Relaxed point defects in Hf3Sc2N6 (C2/m)

Each is one defect in a periodic cell, named by the atoms that it adds and removes. Nearby atoms may have rearranged, and its site needn't be the most stable one. Unless it was free, the lattice is the bulk crystal's, which may come from another functional.

One interstitial He atom (HeHf15N30Sc10), relaxed in r2SCAN with the lattice free:
56
Lattice="7.5553 0 -5.2474 6.5064 -4.73 5.106 5.4575 -18.9202 15.4594" pbc="T T T"
N 10.214 -3.04 -1.389
Hf 8.437 -3.095 -0.052
N 12.287 -6.418 1.219
N 9.178 -4.73 1.297
N 6.674 -3.025 1.284
Hf 10.274 -9.46 2.5
Sc 13.099 -7.947 2.479
Sc 10.288 -6.24 2.507
Hf 7.48 -4.73 2.552
Sc 4.655 -3.217 2.574
N 14.205 -9.46 3.695
N 8.577 -9.46 3.756
N 11.082 -7.755 3.769
N 8.278 -6.415 3.805
N 5.762 -4.73 3.779
Hf 9.318 -11.095 5.105
Hf 14.944 -11.095 5.054
He 12.131 -9.46 5.079
Hf 9.318 -7.825 5.105
Hf 6.505 -6.361 5.137
N 10.356 -12.503 6.413
N 15.983 -12.505 6.353
N 7.541 -11.15 6.441
N 13.18 -11.165 6.39
N 7.541 -7.77 6.441
N 10.057 -9.46 6.463
Hf 11.162 -14.19 7.673
Sc 8.353 -12.679 7.703
Sc 13.973 -12.68 7.652
Sc 5.543 -10.973 7.726
Sc 11.162 -10.973 7.68
Hf 8.353 -9.46 7.702
N 11.975 -15.878 8.939
N 9.457 -14.19 8.916
N 11.975 -12.503 8.939
N 6.35 -12.503 8.992
N 3.527 -11.165 9.016
N 9.166 -11.15 8.964
Hf 13.012 -17.289 10.243
Hf 10.201 -15.821 10.268
Hf 4.576 -12.566 10.327
Hf 10.201 -12.559 10.268
N 13.756 -18.92 11.596
N 11.238 -17.233 11.573
N 8.428 -15.875 11.6
N 10.945 -14.19 11.626
N 5.316 -14.19 11.682
Sc 14.859 -20.432 12.809
Hf 12.05 -18.92 12.838
Sc 9.239 -17.41 12.86
Sc 6.418 -15.7 12.899
N 12.857 -20.608 14.099
N 10.341 -18.92 14.077
N 7.229 -17.235 14.159
Hf 11.082 -20.545 15.433
N 9.307 -20.608 16.767
